Relaxed structures from a DFT study of HF adsorbed on AlN(10-10), with one NH2 on each top Al and one H on each top N

They can include metastable forms and reference structures, such as a clean host or a free molecule. Learned potentials proposed many of the starting structures, and made any amorphous part.

A slab (Al48FH37N60), relaxed in r2SCAN+rVV10 with the first 72 atoms held:
146
Lattice="10.556 0 0 -4.6852 8.7729 0 0 0 31" pbc="T T F"
H 1.182 0.505 5
H 3.92 1.971 5
H 6.657 3.428 5
H -1.161 4.895 5
H 1.577 6.352 5
H 4.315 7.818 5
H 2.739 0.37 5.476
H 5.476 1.83 5.475
H 8.215 3.294 5.476
H 0.396 4.754 5.475
H 3.135 6.218 5.476
H 5.872 7.679 5.476
N 1.778 0.233 5.77
N 4.515 1.695 5.77
N 7.253 3.156 5.771
N -0.566 4.62 5.77
N 2.173 6.081 5.771
N 4.91 7.544 5.77
H 8.093 1.277 6.665
H 0.274 2.738 6.665
H 3.012 4.201 6.665
H 5.75 5.662 6.665
H -2.068 7.125 6.665
H 0.67 8.586 6.665
Al 1.391 0.721 7.49
Al 4.128 2.183 7.49
Al 6.866 3.645 7.49
Al -0.952 5.107 7.49
Al 1.786 6.569 7.49
Al 4.524 8.031 7.49
N 8.298 0.921 7.607
N 0.48 2.384 7.607
N 3.218 3.846 7.607
N 5.955 5.308 7.607
N -1.863 6.77 7.607
N 0.875 8.232 7.607
N 3.023 0.95 8.423
N 5.761 2.412 8.423
N -2.057 3.875 8.423
N 0.681 5.337 8.423
N 3.418 6.799 8.423
N -4.4 8.261 8.423
Al 6.633 0.752 8.457
Al 9.371 2.214 8.457
Al 1.553 3.676 8.457
Al 4.29 5.138 8.457
Al 7.028 6.6 8.457
Al -0.79 8.062 8.457
Al 0.003 0.001 10.213
N 6.924 0.212 10.232
Al 2.741 1.463 10.213
N -0.894 1.674 10.232
Al 5.479 2.925 10.213
N 1.843 3.136 10.232
Al -2.339 4.387 10.213
N 4.581 4.598 10.232
Al 0.398 5.849 10.213
N -3.237 6.06 10.232
Al 3.136 7.311 10.213
N -0.499 7.522 10.232
Al 5.278 0.001 11.131
N 1.648 0.213 11.116
Al 8.016 1.463 11.131
N 4.386 1.676 11.116
Al 0.198 2.925 11.131
N 7.124 3.138 11.116
Al 2.936 4.387 11.131
N -0.695 4.6 11.116
Al 5.673 5.849 11.131
N 2.043 6.062 11.116
Al -2.145 7.311 11.131
N 4.781 7.524 11.116
Al 1.369 0.729 12.906
N 8.294 0.945 12.92
Al 4.108 2.194 12.904
N 0.476 2.404 12.918
Al 6.847 3.658 12.909
N 3.215 3.87 12.919
Al -0.975 5.118 12.905
N 5.953 5.332 12.92
Al 1.765 6.579 12.907
N -1.868 6.792 12.92
Al 4.502 8.043 12.906
N 0.873 8.254 12.921
Al 6.652 0.73 13.819
N 3.021 0.938 13.8
Al -1.17 2.198 13.82
N 5.754 2.401 13.804
Al 1.567 3.657 13.818
N -2.064 3.872 13.814
Al 4.307 5.123 13.819
N 0.669 5.328 13.797
Al -3.51 6.58 13.828
N 3.41 6.798 13.812
Al -0.773 8.035 13.819
N 6.145 8.251 13.805
Al -0.013 0.024 15.578
N 6.924 0.223 15.622
Al 2.718 1.482 15.57
N 9.658 1.677 15.605
Al 5.466 2.951 15.574
N 1.85 3.135 15.6
Al -2.347 4.418 15.598
N 4.596 4.604 15.602
Al 0.393 5.853 15.582
N -3.224 6.075 15.619
Al 3.112 7.327 15.596
N -0.488 7.518 15.616
N 1.649 0.198 16.41
N 4.389 1.657 16.434
N 7.124 3.125 16.428
N -0.68 4.569 16.439
N 2.057 6.035 16.404
N 4.783 7.509 16.439
Al 8.033 1.472 16.535
Al 0.222 2.895 16.546
Al 2.957 4.375 16.521
Al 5.696 5.83 16.544
Al 0.591 8.766 16.498
Al -2.128 7.319 16.565
H 1.432 0.585 17.343
H 4.146 2.018 17.365
H 6.908 3.516 17.358
H -0.728 4.894 17.413
H 1.769 6.136 17.404
H 4.617 7.785 17.408
N 0.585 2.298 18.235
N 8.21 1.063 18.323
N 3.261 3.887 18.256
N 6.083 5.324 18.257
N -1.829 7.044 18.323
N 0.937 8.423 18.352
H 6.56 0.018 18.595
H 1.491 2.604 18.583
H 4.206 3.955 18.612
H 6.985 5.672 18.578
H 0.896 7.368 18.599
H 9.13 0.801 18.657
F 0.79 5.915 18.741
H -1.028 6.568 18.728
H 2.642 4.314 18.939
H 4.931 0.088 18.954
H 7.889 1.778 18.968
H -0.083 2.482 18.971
H 5.421 5.462 19.009
H -2.383 7.471 19.051

A slab (Al48FH37N60), relaxed in r2SCAN+rVV10 with the first 72 atoms held:
146
Lattice="10.556 0 0 -4.6852 8.7729 0 0 0 31" pbc="T T F"
H 1.182 0.505 5
H 3.92 1.971 5
H 6.657 3.428 5
H -1.161 4.895 5
H 1.577 6.352 5
H 4.315 7.818 5
H 2.739 0.37 5.476
H 5.476 1.83 5.475
H 8.215 3.294 5.476
H 0.396 4.754 5.475
H 3.135 6.218 5.476
H 5.872 7.679 5.476
N 1.778 0.233 5.77
N 4.515 1.695 5.77
N 7.253 3.156 5.771
N -0.566 4.62 5.77
N 2.173 6.081 5.771
N 4.91 7.544 5.77
H 8.093 1.277 6.665
H 0.274 2.738 6.665
H 3.012 4.201 6.665
H 5.75 5.662 6.665
H -2.068 7.125 6.665
H 0.67 8.586 6.665
Al 1.391 0.721 7.49
Al 4.128 2.183 7.49
Al 6.866 3.645 7.49
Al -0.952 5.107 7.49
Al 1.786 6.569 7.49
Al 4.524 8.031 7.49
N 8.298 0.921 7.607
N 0.48 2.384 7.607
N 3.218 3.846 7.607
N 5.955 5.308 7.607
N -1.863 6.77 7.607
N 0.875 8.232 7.607
N 3.023 0.95 8.423
N 5.761 2.412 8.423
N -2.057 3.875 8.423
N 0.681 5.337 8.423
N 3.418 6.799 8.423
N -4.4 8.261 8.423
Al 6.633 0.752 8.457
Al 9.371 2.214 8.457
Al 1.553 3.676 8.457
Al 4.29 5.138 8.457
Al 7.028 6.6 8.457
Al -0.79 8.062 8.457
Al 0.003 0.001 10.213
N 6.924 0.212 10.232
Al 2.741 1.463 10.213
N -0.894 1.674 10.232
Al 5.479 2.925 10.213
N 1.843 3.136 10.232
Al -2.339 4.387 10.213
N 4.581 4.598 10.232
Al 0.398 5.849 10.213
N -3.237 6.06 10.232
Al 3.136 7.311 10.213
N -0.499 7.522 10.232
Al 5.278 0.001 11.131
N 1.648 0.213 11.116
Al 8.016 1.463 11.131
N 4.386 1.676 11.116
Al 0.198 2.925 11.131
N 7.124 3.138 11.116
Al 2.936 4.387 11.131
N -0.695 4.6 11.116
Al 5.673 5.849 11.131
N 2.043 6.062 11.116
Al -2.145 7.311 11.131
N 4.781 7.524 11.116
Al 1.373 0.735 12.906
N 8.294 0.945 12.92
Al 4.107 2.192 12.908
N 0.477 2.407 12.921
Al 6.846 3.655 12.906
N 3.212 3.866 12.918
Al -0.97 5.117 12.907
N 5.951 5.329 12.918
Al 1.764 6.582 12.908
N -1.863 6.792 12.917
Al 4.502 8.044 12.906
N 0.869 8.255 12.921
Al 6.65 0.728 13.826
N 3.018 0.945 13.812
Al -1.167 2.19 13.826
N 5.755 2.405 13.807
Al 1.568 3.655 13.826
N -2.063 3.865 13.807
Al 4.298 5.119 13.809
N 0.673 5.329 13.809
Al -3.509 6.585 13.806
N 3.41 6.794 13.807
Al -0.775 8.041 13.827
N -4.404 8.256 13.797
Al -0.011 0.022 15.577
N 6.921 0.219 15.614
Al 2.717 1.481 15.593
N -0.892 1.677 15.614
Al 5.46 2.938 15.579
N 1.848 3.143 15.616
Al -2.341 4.406 15.579
N 4.578 4.594 15.598
Al 0.392 5.87 15.588
N -3.228 6.057 15.593
Al 3.12 7.342 15.591
N -0.503 7.519 15.616
N 1.652 0.182 16.425
N 4.39 1.656 16.437
N 7.127 3.126 16.433
N -0.68 4.577 16.438
Al 5.677 5.849 16.438
N 2.058 6.045 16.432
N 4.789 7.505 16.405
Al 2.94 4.377 16.544
Al -2.136 7.294 16.546
Al 8.032 1.438 16.563
Al 0.216 2.894 16.565
Al 0.604 8.743 16.556
H 1.455 0.546 17.37
H 4.263 1.973 17.401
H 6.97 3.402 17.403
H -0.893 4.887 17.391
H 1.83 6.437 17.361
H 4.802 7.759 17.422
N 8.16 1.091 18.328
N 0.56 2.345 18.264
N 3.289 3.971 18.304
N 5.889 5.504 18.308
N -1.968 6.745 18.287
N 0.917 8.18 18.26
H 5.26 4.772 18.649
H 6.858 5.345 18.589
H 1.751 8.623 18.647
H 8.764 0.384 18.746
H -0.122 1.733 18.698
H 2.887 3.113 18.667
H -1.044 6.707 18.698
H 5.636 6.483 18.763
H 7.988 1.806 19.02
H 0.877 2.997 18.967
H 3.072 4.686 18.991
H -2.573 7.208 18.959
F 5.425 7.851 18.993
H 0.188 8.235 18.958

A slab (Al48FH37N60), relaxed in r2SCAN+rVV10 with the first 72 atoms held:
146
Lattice="10.556 0 0 -4.6852 8.7729 0 0 0 31" pbc="T T F"
H 1.182 0.505 5
H 3.92 1.971 5
H 6.657 3.428 5
H -1.161 4.895 5
H 1.577 6.352 5
H 4.315 7.818 5
H 2.739 0.37 5.476
H 5.476 1.83 5.475
H 8.215 3.294 5.476
H 0.396 4.754 5.475
H 3.135 6.218 5.476
H 5.872 7.679 5.476
N 1.778 0.233 5.77
N 4.515 1.695 5.77
N 7.253 3.156 5.771
N -0.566 4.62 5.77
N 2.173 6.081 5.771
N 4.91 7.544 5.77
H 8.093 1.277 6.665
H 0.274 2.738 6.665
H 3.012 4.201 6.665
H 5.75 5.662 6.665
H -2.068 7.125 6.665
H 0.67 8.586 6.665
Al 1.391 0.721 7.49
Al 4.128 2.183 7.49
Al 6.866 3.645 7.49
Al -0.952 5.107 7.49
Al 1.786 6.569 7.49
Al 4.524 8.031 7.49
N 8.298 0.921 7.607
N 0.48 2.384 7.607
N 3.218 3.846 7.607
N 5.955 5.308 7.607
N -1.863 6.77 7.607
N 0.875 8.232 7.607
N 3.023 0.95 8.423
N 5.761 2.412 8.423
N -2.057 3.875 8.423
N 0.681 5.337 8.423
N 3.418 6.799 8.423
N -4.4 8.261 8.423
Al 6.633 0.752 8.457
Al 9.371 2.214 8.457
Al 1.553 3.676 8.457
Al 4.29 5.138 8.457
Al 7.028 6.6 8.457
Al -0.79 8.062 8.457
Al 0.003 0.001 10.213
N 6.924 0.212 10.232
Al 2.741 1.463 10.213
N -0.894 1.674 10.232
Al 5.479 2.925 10.213
N 1.843 3.136 10.232
Al -2.339 4.387 10.213
N 4.581 4.598 10.232
Al 0.398 5.849 10.213
N -3.237 6.06 10.232
Al 3.136 7.311 10.213
N -0.499 7.522 10.232
Al 5.278 0.001 11.131
N 1.648 0.213 11.116
Al 8.016 1.463 11.131
N 4.386 1.676 11.116
Al 0.198 2.925 11.131
N 7.124 3.138 11.116
Al 2.936 4.387 11.131
N -0.695 4.6 11.116
Al 5.673 5.849 11.131
N 2.043 6.062 11.116
Al -2.145 7.311 11.131
N 4.781 7.524 11.116
Al 1.371 0.73 12.908
N 8.293 0.944 12.92
Al 4.107 2.194 12.906
N 0.478 2.405 12.921
Al 6.845 3.654 12.906
N 3.214 3.87 12.92
Al -0.973 5.119 12.904
N 5.951 5.328 12.918
Al 1.767 6.582 12.909
N -1.865 6.794 12.919
Al 4.501 8.042 12.905
N 0.873 8.256 12.92
Al 6.651 0.731 13.828
N 3.015 0.949 13.812
Al -1.169 2.187 13.819
N 5.75 2.403 13.805
Al 1.571 3.654 13.819
N -2.06 3.862 13.8
Al 4.305 5.122 13.82
N 0.674 5.326 13.804
Al -3.514 6.581 13.818
N 3.412 6.797 13.814
Al -0.773 8.047 13.819
N 6.144 8.253 13.797
Al -0.002 0.005 15.581
N 6.937 0.227 15.619
Al 2.717 1.478 15.596
N -0.883 1.669 15.615
Al 5.463 2.949 15.578
N 1.844 3.147 15.622
Al 8.194 4.407 15.569
N 4.578 4.601 15.605
Al 0.386 5.876 15.574
N -3.23 6.06 15.6
Al 3.128 7.343 15.598
N -0.484 7.529 15.602
N 1.661 0.186 16.405
N 4.388 1.661 16.439
N 7.125 3.122 16.41
N -0.691 4.581 16.433
N 2.043 6.049 16.429
N 4.795 7.494 16.439
Al 0.196 2.916 16.498
Al 2.953 4.397 16.535
Al 5.698 5.819 16.546
Al -2.123 7.299 16.521
Al 0.616 8.754 16.545
Al 8.033 1.471 16.565
H 6.908 3.509 17.343
H 1.374 0.287 17.405
H 4.222 1.938 17.408
H -0.934 4.942 17.365
H 1.827 6.441 17.358
H 4.748 7.817 17.412
N 6.061 5.224 18.235
N 8.332 1.197 18.323
N 3.13 3.986 18.322
N -1.817 6.812 18.255
N 1.004 8.247 18.257
N 0.543 2.574 18.353
H 0.499 1.519 18.6
H 1.483 2.939 18.594
H 6.968 5.528 18.583
H -0.872 6.878 18.61
H 1.906 8.594 18.578
F 0.392 0.066 18.742
H 9.131 0.718 18.729
H 4.052 3.728 18.655
H -2.436 7.237 18.94
H -0.146 3.014 18.955
H 2.807 4.699 18.968
H 5.393 5.406 18.973
H 0.342 8.383 19.009
H 7.777 1.623 19.05
